Relaxed structures from a DFT study of S at the asymmetric 52.2° grain boundary (3 -4 0)/(2 -11 10) (Σ75) in CsCl-type RuAl

They can include metastable forms and reference structures, such as a clean host or a free molecule. Learned potentials proposed many of the starting structures, and made any amorphous part.

A form of the boundary (Al153Ru153S8), relaxed in r2SCAN:
314
Lattice="8.9491 0 0.0059 -2.983 14.9152 -0.0033 -1.5562 2.3523 31.8221" pbc="T T T"
Ru -1.492 7.458 0
Ru 1.485 7.457 -0.001
Ru 4.502 7.456 0.002
Al -0.002 5.359 0.265
Al 2.979 5.365 0.265
Al 5.972 5.358 0.256
Ru 1.49 3.277 0.588
Ru 4.469 3.276 0.588
Ru 7.458 3.273 0.59
Al 0.002 1.197 0.912
Al 2.968 1.191 0.9
Al 5.964 1.195 0.904
Ru -1.507 14.019 1.187
Ru 1.49 14.024 1.193
Ru 4.475 14.021 1.193
Al -0.006 11.94 1.507
Al 2.982 11.936 1.51
Al 5.969 11.933 1.515
Ru 4.483 9.849 1.816
Ru -1.484 9.852 1.819
Ru 1.493 9.853 1.809
Al 0.002 7.753 2.082
Al 2.989 7.755 2.072
Al 5.991 7.755 2.079
Ru 7.457 5.644 2.344
Ru 1.493 5.655 2.343
Ru 4.495 5.656 2.33
Al 0.004 3.574 2.699
Al 2.974 3.579 2.699
Al 5.955 3.565 2.689
Ru 1.474 1.495 3.018
Ru 4.441 1.49 2.984
Ru 7.455 1.496 2.998
Al -0.05 14.319 3.26
Al 2.993 14.325 3.283
Al 5.943 14.318 3.293
Ru -1.491 12.241 3.617
Ru 1.477 12.249 3.602
Ru 4.468 12.237 3.602
Al 0.018 10.154 3.916
Al 2.979 10.168 3.904
Al 5.997 10.166 3.915
Ru 1.51 8.053 4.148
Ru 4.513 8.054 4.141
Ru -1.462 8.043 4.178
Al 3.043 5.967 4.347
Al -0.026 5.948 4.381
Al 5.999 5.953 4.41
Ru 1.49 3.905 4.818
Ru 4.464 3.918 4.798
Ru 7.444 3.861 4.788
Al 5.903 1.796 5.024
Al -0.017 1.818 5.138
Al 2.954 1.839 5.121
Ru 1.416 14.617 5.303
Ru -1.552 14.631 5.403
Ru 4.454 14.644 5.415
Al 0.001 12.535 5.74
Al 2.946 12.538 5.678
Al 5.95 12.547 5.693
Ru -1.426 10.459 6.047
Ru 4.497 10.495 6.006
Al 3.061 8.455 6.103
Ru 1.5 10.459 6.051
Al 0.051 8.338 6.231
Al 6.019 8.43 6.15
Ru 1.635 6.215 6.409
Ru 7.458 6.197 6.619
Ru 4.569 6.262 6.659
Al 5.954 4.125 6.838
Al -0.072 4.099 6.861
Al 3.023 4.097 6.941
Al 2.767 14.892 7.246
Ru 4.497 2.134 7.275
Ru 7.29 2.062 7.261
Al -0.066 15.004 7.279
Ru 1.445 2.178 7.394
Al -2.978 14.996 7.498
Ru -1.554 12.799 7.931
Ru 4.358 12.996 7.867
Al 6.059 10.508 7.996
Ru 1.394 12.844 7.972
Al 3.036 10.708 8.07
S 2.975 6.692 8.163
Al 0.088 10.645 8.213
Al 0.238 6.372 8.345
Ru 1.698 8.496 8.264
Ru 4.592 8.553 8.326
S 6.135 6.709 8.368
Ru -1.291 8.508 8.469
Ru 1.233 15.472 9.431
Ru -0.63 2.062 9.49
S 5.689 12.309 9.478
S -0.143 13.631 9.492
Al 3.84 14.937 9.511
Al 5.781 2.763 9.591
Ru 3.281 3.362 9.597
Ru 7.247 4.979 9.553
Al 1.758 1.359 9.7
Al 0.833 4.051 9.898
Ru 2.123 6.208 10.16
Al 4.612 5.441 10.267
Ru 6.056 7.572 10.463
Al -0.369 7.065 10.628
Al 3.553 8.333 10.632
Ru 1.068 9.184 10.579
Ru 5.133 10.36 10.604
Al -1.365 9.699 10.803
Ru 0.258 11.857 10.811
Al 2.687 11.111 11.021
Ru 4.316 13.091 11.125
Al -2.108 12.528 11.436
Al 1.86 13.903 11.413
Ru -0.674 14.578 11.458
Al -3.193 15.299 11.538
Ru 6.262 1.087 11.591
Al 3.758 1.802 11.696
Ru 1.255 2.453 11.849
Al 7.725 3.177 11.818
Ru 5.251 3.817 11.948
Al 2.73 4.506 12.083
Ru 0.229 5.229 12.181
Al 6.682 5.897 12.291
Ru 4.157 6.62 12.444
Al 1.663 7.367 12.507
Ru -0.842 8.062 12.732
Al 5.624 8.752 12.738
Ru 3.165 9.43 12.819
Al 0.71 10.149 12.973
Ru -1.758 10.796 13.043
Al 4.71 11.488 13.128
Ru 2.236 12.226 13.214
Al -0.227 12.9 13.371
Ru -2.751 13.634 13.466
Al 3.733 14.31 13.503
Ru 1.252 15.016 13.634
Ru -0.751 1.493 13.796
Al -1.253 15.711 13.772
Al 5.714 2.172 13.905
Ru 3.231 2.864 14.002
Al 0.736 3.574 14.124
Ru 7.194 4.242 14.18
Al 4.709 4.923 14.286
Ru 2.216 5.652 14.39
Al -0.267 6.306 14.513
Ru 6.182 7.023 14.578
Al 3.693 7.745 14.721
Ru 1.206 8.425 14.814
Al -1.279 9.148 14.991
Ru 5.187 9.839 15.014
Al 2.702 10.529 15.132
Ru 0.227 11.232 15.241
Al -2.262 11.922 15.346
Ru 4.204 12.618 15.405
Al 1.718 13.307 15.531
Ru -0.772 14.006 15.628
Al -3.26 14.717 15.735
Ru 3.209 15.386 15.8
Al 3.707 1.175 15.912
Ru 1.222 1.879 16.023
Al 7.691 2.548 16.088
Ru 5.202 3.258 16.195
Al 2.713 3.958 16.292
Ru 0.227 4.646 16.418
Al 6.693 5.343 16.477
Ru 4.204 6.033 16.582
Al 1.729 6.736 16.691
Ru -0.756 7.425 16.809
Al 5.71 8.117 16.832
Ru 3.225 8.84 17.009
Al 0.738 9.519 17.103
Ru -1.751 10.242 17.245
Al 4.698 10.959 17.31
Ru 2.215 11.612 17.434
Al -0.278 12.341 17.537
Ru -2.763 13.023 17.644
Al 3.695 13.691 17.7
Ru 1.2 14.401 17.821
Al -1.283 15.092 17.918
Ru -3.767 15.772 18.021
Al 5.684 1.553 18.052
Ru 3.179 2.248 18.189
Al 0.698 2.955 18.32
Ru 7.182 3.63 18.357
Al 4.658 4.365 18.452
Ru 2.195 5.039 18.609
Al -0.279 5.777 18.695
Ru 6.189 6.468 18.78
Al 3.721 7.116 18.85
Ru 1.266 7.834 19.005
Al -1.193 8.513 19.085
Ru 5.273 9.203 19.092
Al 2.768 9.898 19.316
Ru 0.274 10.645 19.379
Al -2.251 11.368 19.533
Ru 4.202 12.036 19.642
Al 1.701 12.758 19.741
Ru -0.82 13.447 19.876
Al -3.294 14.087 20.006
Ru 3.176 14.812 19.975
Al 0.673 15.463 20.127
Ru -1.831 16.177 20.232
Al 7.623 1.965 20.286
Ru 5.105 2.687 20.365
Al 2.571 3.361 20.411
Al 6.539 4.737 20.387
Ru 0.115 4.174 20.698
Al 1.744 6.154 20.803
Ru 4.173 5.407 21.012
Al 5.796 7.566 21.02
Ru -0.702 6.905 21.219
Ru 3.363 8.081 21.244
Al 0.878 8.931 21.191
Al 4.8 10.199 21.195
Ru -1.625 9.692 21.361
Al -0.181 11.824 21.556
Ru 2.308 11.056 21.663
Al 3.597 13.213 21.925
Al 2.673 15.906 22.123
Ru 1.15 13.902 22.226
Al -1.35 14.501 22.232
Al 0.591 2.328 22.313
S 4.573 3.634 22.332
S -1.258 4.956 22.346
Ru -2.816 12.286 22.27
Ru 5.061 15.203 22.334
Ru 3.198 1.793 22.393
Ru 5.721 8.757 23.355
Ru -0.161 8.712 23.497
S -1.704 10.556 23.456
Al 4.193 10.892 23.479
Al 4.343 6.62 23.61
Ru 2.732 8.769 23.559
S 1.456 10.573 23.66
Al 1.395 6.557 23.753
Al -1.628 6.757 23.827
Ru 3.037 4.421 23.851
Ru 5.985 4.465 23.892
Ru 0.073 4.269 23.956
Al 7.409 2.269 24.325
Ru 2.986 15.086 24.429
Al 4.497 2.261 24.544
Ru -0.066 15.131 24.548
Al 1.664 2.373 24.578
Ru -2.859 15.202 24.562
Al 1.408 13.168 24.883
Al -1.523 13.139 24.986
Al 4.503 13.166 24.962
Ru -0.138 11.003 25.165
Ru -3.027 11.067 25.204
Ru 2.795 11.05 25.415
Al 4.38 8.926 25.592
Al -1.588 8.834 25.673
Al 1.37 8.809 25.721
Ru -0.066 6.77 25.817
Ru 2.931 6.806 25.773
Ru 5.857 6.805 25.776
Al -1.519 4.717 26.13
Al 1.485 4.727 26.145
Al 4.43 4.73 26.084
Ru -0.023 2.621 26.408
Ru 5.983 2.634 26.42
Ru 3.015 2.648 26.521
Al 1.477 15.425 26.703
Al 4.448 15.446 26.685
Al -1.472 15.469 26.799
Ru -0.033 13.347 27.025
Ru -3.013 13.404 27.035
Ru 2.941 13.36 27.005
Al -1.568 11.312 27.413
Al 4.457 11.317 27.442
Al 1.388 11.298 27.476
Ru 5.893 9.221 27.645
Ru -0.082 9.21 27.683
Ru 2.921 9.212 27.676
Al -1.566 7.098 27.908
Al 1.452 7.096 27.919
Al 4.413 7.111 27.908
Ru -0.037 5.027 28.221
Ru 2.953 5.016 28.222
Ru 5.922 5.024 28.207
Al -1.512 2.947 28.53
Al 1.438 2.939 28.54
Al 4.481 2.945 28.564
Ru -3.024 15.768 28.825
Ru -0.01 15.774 28.839
Ru 2.957 15.769 28.805
Al -1.524 13.7 29.134
Al 1.457 13.685 29.125
Al 4.427 13.691 29.124
Ru -3.026 11.621 29.479
Ru -0.064 11.608 29.493
Ru 2.938 11.61 29.48
Al -1.56 9.51 29.745
Al 4.429 9.512 29.742
Al 1.442 9.51 29.751
Ru -0.052 7.415 30.007
Ru 2.938 7.411 30.014
Ru 5.915 7.413 30.005
Al -1.538 5.332 30.309
Al 1.449 5.329 30.313
Al 4.437 5.325 30.317
Ru -0.044 3.243 30.631
Ru 2.941 3.241 30.631
Ru 5.938 3.246 30.637
Al -1.533 16.07 30.919
Al 1.463 16.073 30.923
Al 4.429 16.067 30.911
Ru -3.027 13.992 31.234
Ru -0.038 13.988 31.235
Ru 2.941 13.988 31.235
Al -1.541 11.907 31.567
Al 1.452 11.9 31.558
Al 4.433 11.905 31.558

A form of the boundary (Al151Ru151S8), relaxed in r2SCAN:
310
Lattice="8.9491 0 0.0027 -2.983 14.9152 0.0043 -0.7266 2.0599 31.5004" pbc="T T T"
Ru -1.492 7.458 0
Ru 1.496 7.457 0.007
Al 0.004 5.367 0.307
Al 2.991 5.363 0.293
Al 5.952 5.367 0.301
Ru 1.494 3.285 0.617
Ru 4.471 3.278 0.618
Ru 7.455 3.287 0.622
Al 0.006 1.202 0.917
Al 2.971 1.188 0.905
Al 5.966 1.192 0.904
Ru -1.505 14.01 1.178
Ru 1.495 14.014 1.187
Ru 4.48 14.018 1.178
Al -0.002 11.93 1.483
Al 2.988 11.929 1.482
Al 5.967 11.922 1.481
Ru -1.495 9.841 1.78
Ru 1.498 9.849 1.794
Ru 4.479 9.843 1.794
Al 5.945 7.74 2.041
Al 0.008 7.745 2.059
Al 3 7.753 2.057
Ru 1.515 5.663 2.384
Ru 4.463 5.655 2.415
Ru 7.446 5.651 2.388
Al 0.022 3.595 2.74
Al 2.969 3.588 2.748
Al 5.95 3.587 2.735
Ru 1.485 1.506 3.018
Ru 4.456 1.501 2.984
Ru 7.464 1.516 2.992
Al -0.034 14.31 3.237
Al 3.011 14.326 3.255
Al 5.958 14.321 3.26
Ru -1.496 12.224 3.586
Ru 1.5 12.227 3.577
Ru 4.479 12.231 3.573
Al -0.021 10.15 3.855
Al 3.025 10.161 3.911
Al 5.966 10.156 3.904
Ru -1.527 8.018 4.085
Ru 4.482 8.024 4.142
Ru 1.529 8.057 4.117
Al 0.041 5.958 4.415
Al 5.947 5.948 4.516
Al 2.959 5.968 4.546
Ru 7.456 3.908 4.821
Ru 1.496 3.921 4.907
Ru 4.449 3.914 4.864
Al 5.94 1.811 5.029
Al 0 1.849 5.124
Al 2.973 1.837 5.102
Ru 1.46 14.611 5.258
Ru -1.521 14.631 5.354
Ru 4.499 14.656 5.365
Al 3.01 12.522 5.643
Al 5.948 12.522 5.636
Al 0.004 12.531 5.662
Al -0.019 8.355 5.918
Ru 1.46 10.447 5.978
Al 3.015 8.396 6.102
Al 5.964 8.353 6.105
Ru -1.465 10.416 6.064
Ru 4.519 10.428 6.067
Ru 7.512 6.292 6.596
Ru 1.425 6.349 6.74
Ru 4.506 6.328 6.801
Al 5.963 4.154 6.87
Al -0.071 4.17 6.967
Al 2.975 4.272 7.053
Ru 7.368 2.103 7.228
Ru 4.479 2.158 7.243
Al 2.856 14.914 7.187
Al -0.002 14.997 7.226
Ru 1.507 2.194 7.349
Al -2.91 15.018 7.432
Ru -1.497 12.821 7.804
Ru 1.473 12.839 7.824
Ru 4.484 12.976 7.787
Al 3.012 10.827 8.009
Al 0.128 10.771 8.139
Al 6.357 9.841 8.249
S 6.195 6.451 8.296
Ru -0.278 8.388 8.277
S 1.948 7.798 8.373
Ru 4.101 8.575 8.433
S 5.85 12.088 9.267
Ru 1.509 15.334 9.348
Ru -0.345 1.981 9.432
Ru 7.482 4.813 9.368
S -0.002 13.499 9.367
Al 4.119 14.868 9.401
Al 6.048 2.602 9.497
Ru 3.573 3.278 9.475
Al 2.065 1.256 9.57
Al 1.161 4.014 9.644
Ru 2.675 6.149 9.682
Al 4.997 5.324 10.08
Ru 6.541 7.615 10.101
Al 0.084 6.771 10.21
Ru 1.711 8.892 10.348
Al -0.801 9.603 10.586
Ru 5.577 10.272 10.617
Ru 0.676 11.735 10.647
Al 4.126 8.159 10.74
Al 3.108 10.927 10.907
Ru 4.665 12.983 10.984
Al -1.77 12.361 11.226
Al 2.222 13.762 11.297
Ru -0.334 14.429 11.337
Al -2.852 15.165 11.392
Ru 6.596 0.96 11.499
Al 4.101 1.669 11.582
Ru 1.611 2.336 11.687
Al 8.088 3.054 11.703
Ru 5.617 3.704 11.787
Al 3.106 4.389 11.91
Ru 0.64 5.105 11.912
Al 7.098 5.812 12.06
Ru 4.613 6.443 12.288
Al 2.103 7.192 12.286
Ru -0.37 7.901 12.405
Al 6.108 8.586 12.616
Ru 3.604 9.3 12.767
Al 1.12 9.985 12.756
Ru -1.336 10.658 12.865
Al 5.125 11.373 13.012
Ru 2.636 12.069 13.087
Al 0.166 12.743 13.204
Ru -2.352 13.495 13.303
Al 4.127 14.15 13.37
Ru 1.635 14.871 13.499
Al -0.866 15.589 13.615
Ru -0.365 1.346 13.655
Al 6.101 2.054 13.769
Ru 3.621 2.738 13.847
Al 1.128 3.447 13.936
Ru 7.605 4.135 13.991
Al 5.122 4.783 14.153
Ru 2.621 5.52 14.187
Al 0.14 6.197 14.286
Ru 6.605 6.884 14.424
Al 4.124 7.593 14.593
Ru 1.626 8.283 14.62
Al -0.857 8.981 14.759
Ru 5.612 9.697 14.887
Al 3.11 10.396 15.025
Ru 0.629 11.078 15.063
Al -1.851 11.782 15.179
Ru 4.613 12.467 15.285
Al 2.125 13.15 15.384
Ru -0.365 13.864 15.461
Al -2.844 14.555 15.583
Ru 3.623 15.24 15.645
Al 4.116 1.035 15.75
Ru 1.626 1.746 15.855
Al 8.093 2.431 15.917
Ru 5.614 3.122 16.038
Al 3.124 3.836 16.116
Ru 0.636 4.519 16.215
Al 7.1 5.204 16.321
Ru 4.619 5.908 16.437
Al 2.139 6.59 16.474
Ru -0.363 7.289 16.613
Al 6.105 8.005 16.741
Ru 3.623 8.703 16.88
Al 1.125 9.393 16.907
Ru -1.356 10.102 17.076
Al 5.109 10.789 17.214
Ru 2.627 11.466 17.312
Al 0.127 12.203 17.347
Ru -2.357 12.851 17.509
Al 4.121 13.539 17.564
Ru 1.628 14.248 17.652
Al -0.852 14.932 17.731
Ru 5.614 15.64 17.845
Al 6.115 1.397 17.885
Ru 3.614 2.115 18.001
Al 1.122 2.836 18.13
Ru 7.601 3.491 18.197
Al 5.083 4.243 18.296
Ru 2.613 4.917 18.413
Al 0.124 5.613 18.487
Ru 6.585 6.328 18.635
Al 4.128 7.001 18.744
Ru 1.645 7.686 18.733
Al -0.86 8.4 18.883
Ru 5.619 9.085 19.095
Al 3.146 9.794 19.214
Ru 0.636 10.543 19.212
Al -1.849 11.174 19.439
Ru 4.609 11.881 19.588
Al 2.143 12.597 19.59
Ru -0.368 13.282 19.713
Al -2.839 13.932 19.797
Ru 3.637 14.65 19.813
Al 1.148 15.317 19.918
Ru -1.347 16.026 20.001
Al 8.101 1.821 20.107
Ru 5.583 2.557 20.163
Al 3.027 3.224 20.203
Al 7.019 4.625 20.274
Ru 0.584 4.004 20.516
Al 2.141 6.059 20.593
Al 1.122 8.827 20.76
Ru 4.573 5.251 20.853
Ru -0.328 6.714 20.883
Al 6.05 7.383 20.914
Ru 3.538 8.094 21.152
Al 5.165 10.215 21.29
Ru -1.292 9.371 21.399
Al 0.252 11.662 21.42
Ru 2.574 10.837 21.818
Al 4.088 12.972 21.855
Al 3.183 15.73 21.93
Ru 1.675 13.708 22.025
Al -0.799 14.384 22.003
Al 1.13 2.118 22.099
S 5.251 3.487 22.133
Ru -2.233 12.173 22.132
Ru 5.594 15.005 22.068
Ru 3.74 1.652 22.152
S -0.601 4.898 22.233
Ru 1.148 8.412 23.067
S 3.3 9.188 23.127
Ru 5.527 8.598 23.223
S -0.946 10.535 23.204
Al -1.109 7.145 23.251
Al 5.121 6.215 23.36
Al 2.237 6.159 23.491
Ru 0.765 4.01 23.712
Ru 3.775 4.147 23.676
Ru 6.746 4.165 23.696
Al 8.158 1.968 24.068
Ru 3.742 14.792 24.151
Al 5.251 1.989 24.273
Al 2.393 2.072 24.313
Ru 0.77 14.828 24.257
Ru -2.119 14.883 24.272
Al 2.274 12.714 24.447
Al 5.32 12.816 24.533
Al -0.714 12.832 24.63
Ru 0.743 10.658 24.699
Ru 3.824 10.637 24.76
Ru -2.263 10.694 24.904
Ru 0.73 6.558 25.433
Ru 6.714 6.57 25.436
Al -0.715 8.633 25.394
Al 2.234 8.59 25.398
Ru 3.789 6.54 25.522
Al 5.268 8.631 25.582
Al 5.245 4.455 25.838
Al -0.699 4.464 25.864
Al 2.239 4.464 25.857
Ru 0.75 2.33 26.134
Ru 6.77 2.355 26.146
Ru 3.789 2.375 26.242
Al 2.276 15.149 26.398
Al 5.249 15.137 26.376
Al -0.692 15.175 26.471
Ru 0.8 13.072 26.636
Ru 3.753 13.065 26.592
Ru -2.208 13.078 26.678
Al -0.698 11.038 26.984
Al 2.289 11.018 26.954
Al 5.208 11.028 27.085
Ru 3.72 8.929 27.382
Ru 0.767 8.962 27.358
Ru 6.776 8.968 27.415
Al -0.717 6.83 27.596
Al 2.224 6.825 27.589
Al 5.27 6.836 27.645
Ru 0.77 4.755 27.927
Ru 3.749 4.759 27.923
Ru 6.744 4.762 27.914
Al -0.709 2.665 28.24
Al 2.238 2.66 28.244
Al 5.282 2.676 28.263
Ru -2.215 15.47 28.508
Ru 0.793 15.485 28.516
Ru 3.764 15.48 28.482
Al -0.701 13.399 28.765
Al 2.28 13.398 28.752
Al 5.227 13.391 28.76
Ru -2.197 11.335 29.112
Ru 0.786 11.331 29.085
Ru 3.734 11.323 29.116
Al 2.249 9.233 29.443
Al 5.241 9.241 29.441
Al -0.696 9.246 29.459
Ru 0.77 7.143 29.706
Ru 3.751 7.137 29.705
Ru 6.744 7.145 29.72
Al -0.718 5.064 30.019
Al 2.261 5.057 30.018
Al 5.251 5.056 30.017
Ru 0.768 2.968 30.322
Ru 3.754 2.972 30.313
Ru 6.753 2.976 30.322
Al -0.717 15.794 30.595
Al 2.278 15.798 30.595
Al 5.243 15.784 30.583
Ru -2.206 13.699 30.877
Ru 0.778 13.708 30.882
Ru 3.755 13.701 30.882
Al -0.703 11.619 31.199
Al 2.258 11.623 31.207
Al 5.245 11.619 31.192
Ru 3.753 9.53 31.493

A form of the boundary (Al151Ru151S8), relaxed in r2SCAN:
310
Lattice="8.9491 0 -0.0029 -2.983 14.9152 0.0065 -0.728 1.9778 31.5555" pbc="T T T"
Ru 1.494 7.456 0.004
Al 0.001 5.367 0.319
Al 2.986 5.365 0.304
Al 5.947 5.367 0.316
Ru 1.492 3.284 0.633
Ru 4.464 3.278 0.631
Ru 7.452 3.285 0.638
Al 0.007 1.201 0.92
Al 2.97 1.187 0.909
Al 5.962 1.192 0.909
Ru -1.504 14.012 1.176
Ru 1.495 14.017 1.183
Ru 4.484 14.018 1.177
Al -0.002 11.933 1.467
Al 2.991 11.931 1.471
Al 5.975 11.923 1.467
Ru -1.484 9.843 1.761
Ru 4.485 9.845 1.778
Ru 1.497 9.85 1.784
Al 5.955 7.742 2.045
Al 0.007 7.744 2.055
Al 2.993 7.754 2.051
Ru 7.441 5.647 2.399
Ru 1.506 5.663 2.397
Ru 4.459 5.657 2.417
Al 5.938 3.584 2.75
Al 0.015 3.594 2.758
Al 2.972 3.591 2.774
Ru 1.484 1.505 3.028
Ru 4.453 1.498 2.995
Ru 7.464 1.511 2.996
Al -0.035 14.311 3.242
Al 3.012 14.326 3.253
Al 5.963 14.323 3.269
Ru -1.486 12.227 3.581
Ru 1.49 12.227 3.554
Ru 4.496 12.224 3.559
Al -0.019 10.155 3.858
Al 3.028 10.165 3.879
Al 5.999 10.15 3.869
Ru -1.501 8.031 4.081
Ru 4.479 8.047 4.117
Ru 1.515 8.073 4.117
Al 0.029 5.959 4.43
Al 2.952 5.961 4.531
Al 5.922 5.952 4.514
Ru 7.432 3.886 4.838
Ru 1.482 3.918 4.923
Ru 4.456 3.901 4.911
Al 5.94 1.797 5.034
Al 0.002 1.843 5.137
Al 2.964 1.835 5.118
Ru 1.453 14.609 5.274
Ru -1.515 14.621 5.375
Ru 4.501 14.662 5.383
Al 3.018 12.604 5.541
Al 5.965 12.522 5.628
Al 0.008 12.513 5.665
Al 0.021 8.403 5.978
Ru 1.576 10.499 6.021
Al 2.99 8.343 6.067
Al 5.964 8.324 6.069
Ru -1.456 10.398 6.078
Ru 4.52 10.44 6.064
Ru 7.531 6.271 6.474
Ru 4.37 6.349 6.676
Ru 1.391 6.339 6.778
Al -0.096 4.173 7.007
Al 5.966 4.281 7.001
Al 2.945 4.258 7.067
Ru 7.344 2.123 7.233
Al 2.851 14.885 7.206
Al 0 14.981 7.249
Ru 4.495 2.161 7.256
Ru 1.492 2.174 7.358
Al -2.924 14.996 7.449
S 3.096 10.941 7.725
Ru -1.491 12.761 7.817
Ru 4.469 12.896 7.786
Ru 1.503 12.699 7.871
Al 0.098 10.609 8.167
Al 6.134 6.829 8.263
Al 6.383 9.686 8.326
S 1.874 7.76 8.417
Ru -0.446 8.184 8.354
Ru 3.9 8.827 8.433
S 5.848 12.031 9.289
Ru 1.497 15.283 9.349
Ru -0.339 1.938 9.431
Ru 7.526 4.761 9.363
S -0.007 13.472 9.374
Al 4.124 14.827 9.411
Al 6.063 2.564 9.52
Ru 3.601 3.27 9.475
Al 2.081 1.251 9.581
Al 1.164 4.002 9.668
Ru 2.708 6.118 9.697
Al 5.092 5.327 10.103
Al 0.032 6.698 10.294
Ru 6.526 7.631 10.397
Ru 1.646 8.798 10.406
Al 4.11 8.112 10.721
Al -0.8 9.568 10.656
Ru 5.572 10.245 10.659
Ru 0.637 11.697 10.661
Al 3.074 10.851 10.837
Ru 4.644 12.942 10.991
Al -1.79 12.326 11.254
Al 2.211 13.726 11.3
Ru -0.342 14.395 11.352
Al -2.853 15.127 11.4
Ru 6.597 0.921 11.514
Al 4.101 1.63 11.588
Ru 1.612 2.308 11.703
Al 8.084 3.021 11.708
Ru 5.609 3.657 11.813
Al 3.118 4.362 11.923
Ru 0.646 5.053 11.966
Al 7.088 5.753 12.12
Ru 4.595 6.408 12.333
Al 2.102 7.138 12.322
Ru -0.368 7.852 12.497
Al 6.071 8.561 12.704
Ru 3.573 9.263 12.773
Al 1.105 9.95 12.784
Ru -1.351 10.625 12.909
Al 5.102 11.339 13.034
Ru 2.622 12.022 13.076
Al 0.157 12.71 13.222
Ru -2.364 13.461 13.324
Al 4.11 14.11 13.384
Ru 1.625 14.836 13.512
Al -0.875 15.553 13.635
Ru -0.372 1.307 13.669
Al 6.093 2.01 13.792
Ru 3.613 2.701 13.87
Al 1.123 3.395 13.971
Ru 7.6 4.08 14.022
Al 5.117 4.738 14.181
Ru 2.615 5.472 14.23
Al 0.135 6.135 14.328
Ru 6.596 6.837 14.471
Al 4.112 7.558 14.617
Ru 1.618 8.236 14.653
Al -0.872 8.944 14.799
Ru 5.588 9.668 14.922
Al 3.092 10.362 15.034
Ru 0.618 11.041 15.088
Al -1.867 11.756 15.206
Ru 4.596 12.436 15.3
Al 2.111 13.115 15.389
Ru -0.377 13.828 15.483
Al -2.858 14.525 15.607
Ru 3.609 15.202 15.668
Al 4.105 0.995 15.777
Ru 1.619 1.703 15.887
Al 8.086 2.38 15.947
Ru 5.605 3.077 16.071
Al 3.117 3.79 16.165
Ru 0.632 4.468 16.254
Al 7.095 5.149 16.348
Ru 4.61 5.864 16.467
Al 2.136 6.543 16.521
Ru -0.36 7.236 16.632
Al 6.1 7.961 16.755
Ru 3.609 8.669 16.901
Al 1.116 9.347 16.938
Ru -1.368 10.068 17.083
Al 5.093 10.77 17.226
Ru 2.613 11.433 17.324
Al 0.111 12.167 17.374
Ru -2.372 12.825 17.533
Al 4.105 13.51 17.583
Ru 1.615 14.204 17.684
Al -0.865 14.895 17.762
Al 6.103 1.352 17.92
Ru 5.6 15.598 17.886
Ru 3.603 2.069 18.043
Al 1.117 2.794 18.17
Ru 7.592 3.443 18.23
Al 5.071 4.195 18.333
Ru 2.606 4.883 18.479
Al 0.126 5.566 18.521
Ru 6.579 6.28 18.646
Al 4.123 6.955 18.771
Ru 1.654 7.642 18.782
Al -0.843 8.344 18.85
Ru 5.596 9.052 19.058
Al 3.126 9.767 19.233
Ru 0.633 10.497 19.222
Al -1.86 11.151 19.435
Ru 4.582 11.851 19.588
Al 2.11 12.543 19.632
Ru -0.381 13.247 19.742
Al -2.856 13.884 19.846
Ru 3.616 14.596 19.852
Al 1.127 15.274 19.966
Ru -1.37 15.984 20.041
Al 8.081 1.777 20.154
Ru 5.57 2.509 20.203
Al 3.017 3.178 20.255
Al 7.017 4.578 20.3
Ru 0.584 3.963 20.564
Al 2.154 6.054 20.718
Al 1.118 8.792 20.834
Ru 4.591 5.208 20.894
Ru -0.344 6.66 20.895
Al 6.027 7.337 20.899
Ru 3.582 8.107 21.149
Ru -1.298 9.274 21.158
Al 5.196 10.207 21.26
Al 0.136 11.578 21.452
Ru 2.52 10.787 21.858
Al 4.064 12.903 21.887
Al -0.835 14.341 22.034
Al 3.146 15.653 21.973
Al 1.103 2.078 22.144
Ru 1.627 13.634 22.08
Ru 5.567 14.966 22.123
Ru 3.731 1.622 22.206
S 5.235 3.433 22.181
Ru -2.298 12.144 22.192
S -0.62 4.874 22.265
Ru 1.327 8.078 23.122
S 3.354 9.145 23.137
Al -1.155 7.219 23.229
Ru 5.674 8.721 23.2
Al -0.907 10.075 23.291
Al 5.13 6.296 23.388
Ru 6.719 4.144 23.738
Ru 3.725 4.206 23.684
Ru 0.759 4.009 23.769
S 2.132 5.964 23.83
Al 8.152 1.909 24.105
Ru 3.736 14.731 24.196
Al 5.228 1.924 24.306
Al 2.376 2.02 24.348
Ru 0.732 14.744 24.299
Ru -2.116 14.782 24.322
Al 2.283 12.646 24.488
Al 5.324 12.732 24.547
Al -0.738 12.623 24.554
Ru 3.837 10.566 24.776
Ru 0.857 10.556 24.879
Ru -2.303 10.633 25.081
Ru 3.652 6.406 25.534
Ru 0.708 6.465 25.49
Ru 6.684 6.506 25.477
Al -0.736 8.581 25.485
Al 2.238 8.562 25.488
Al 5.207 8.502 25.576
Al -0.737 4.382 25.927
Al 5.22 4.392 25.89
Al 2.21 4.3 26.013
Ru 0.727 2.242 26.171
Ru 6.742 2.284 26.18
Ru 3.775 2.296 26.28
Al 2.264 15.07 26.437
Al 5.226 15.061 26.417
Al -0.712 15.107 26.52
Ru 0.772 13.004 26.644
Ru 3.745 12.986 26.632
Ru -2.204 13.019 26.717
Al 2.276 10.943 27.024
Al -0.695 10.953 27.041
Al 5.199 10.946 27.124
Ru 3.713 8.831 27.437
Ru 0.748 8.858 27.437
Ru 6.729 8.874 27.473
Al 2.2 6.74 27.676
Al 5.247 6.749 27.696
Al -0.771 6.754 27.685
Ru 0.731 4.681 27.995
Ru 3.737 4.678 28
Ru 6.714 4.678 27.974
Al -0.735 2.582 28.285
Al 2.216 2.579 28.302
Al 5.263 2.594 28.313
Ru 3.744 15.4 28.527
Ru -2.236 15.393 28.559
Ru 0.775 15.407 28.559
Al -0.71 13.32 28.805
Al 2.256 13.314 28.781
Al 5.213 13.311 28.797
Ru 0.769 11.248 29.137
Ru 3.722 11.242 29.158
Ru -2.214 11.258 29.156
Al -0.727 9.162 29.509
Al 2.235 9.151 29.503
Al 5.22 9.161 29.5
Ru 0.743 7.06 29.777
Ru 3.731 7.055 29.771
Ru 6.712 7.062 29.793
Al -0.747 4.982 30.088
Al 2.237 4.974 30.084
Al 5.23 4.972 30.087
Ru 0.744 2.886 30.377
Ru 3.732 2.888 30.371
Ru 6.732 2.893 30.378
Al -0.734 15.713 30.646
Al 2.258 15.718 30.645
Al 5.22 15.704 30.634
Ru -2.224 13.62 30.917
Ru 0.764 13.627 30.923
Ru 3.736 13.621 30.921
Al -0.72 11.538 31.239
Al 5.227 11.538 31.235
Al 2.242 11.54 31.25
Ru -2.22 9.435 31.556
Ru 3.734 9.448 31.55
